Relaxed crystal structures

CaGa12O19 (P63mc), relaxed in r2SCAN:
{"group": "P6_3mc", "cell": {"a": 5.792, "c": 22.687}, "sites": [["Ca", "2b", "1/3", "2/3", -0.002], ["Ga", "2a", 0, 0, 0.0053], ["Ga", "2a", 0, 0, 0.2511], ["Ga", "2b", "1/3", "2/3", 0.2781], ["Ga", "2b", "1/3", "2/3", 0.4416], ["Ga", "2b", "1/3", "2/3", 0.5606], ["Ga", "2b", "1/3", "2/3", 0.7237], ["Ga", "6c", 0.1679, 0.8321, 0.8612], ["Ga", "6c", 0.1687, 0.8313, 0.1409], ["O", "2a", 0, 0, 0.1], ["O", "2a", 0, 0, 0.4008], ["O", "2b", "1/3", "2/3", 0.1954], ["O", "2b", "1/3", "2/3", 0.8065], ["O", "6c", 0.1553, 0.8447, 0.698], ["O", "6c", 0.1558, 0.8442, 0.3037], ["O", "6c", 0.1821, 0.8179, 0.5012], ["O", "6c", 0.4946, 0.5054, 0.0998], ["O", "6c", 0.494, 0.506, 0.9027]]}

SrIn12O19 (P63/mmc), relaxed in r2SCAN:
{"group": "P6_3/mmc", "cell": {"a": 6.41, "c": 24.526}, "sites": [["Sr", "2c", "1/3", "2/3", 0.25], ["In", "2a", 0, 0, 0], ["In", "2b", 0, 0, 0.25], ["In", "4f", "1/3", "2/3", 0.5289], ["In", "4f", "1/3", "2/3", 0.6905], ["In", "12k", 0.1679, 0.3358, 0.1108], ["O", "4e", 0, 0, 0.153], ["O", "4f", "1/3", "2/3", 0.0562], ["O", "6h", 0.8157, 0.6314, 0.25], ["O", "12k", 0.1537, 0.3074, 0.5543], ["O", "12k", 0.4923, 0.9846, 0.1533]]}

CaAl12O19 (P63mc), relaxed in r2SCAN:
{"group": "P6_3mc", "cell": {"a": 5.557, "c": 21.905}, "sites": [["Ca", "2b", "1/3", "2/3", -0.004], ["Al", "2a", 0, 0, 0.0096], ["Al", "2a", 0, 0, 0.2506], ["Al", "2b", "1/3", "2/3", 0.2784], ["Al", "2b", "1/3", "2/3", 0.4419], ["Al", "2b", "1/3", "2/3", 0.5597], ["Al", "2b", "1/3", "2/3", 0.7224], ["Al", "6c", 0.1677, 0.8323, 0.8598], ["Al", "6c", 0.1693, 0.8307, 0.1416], ["O", "2a", 0, 0, 0.1001], ["O", "2a", 0, 0, 0.398], ["O", "2b", "1/3", "2/3", 0.1958], ["O", "2b", "1/3", "2/3", 0.805], ["O", "6c", 0.1547, 0.8453, 0.6979], ["O", "6c", 0.1556, 0.8444, 0.302], ["O", "6c", 0.1811, 0.8189, 0.5012], ["O", "6c", 0.497, 0.503, 0.1017], ["O", "6c", 0.4965, 0.5035, 0.9]]}
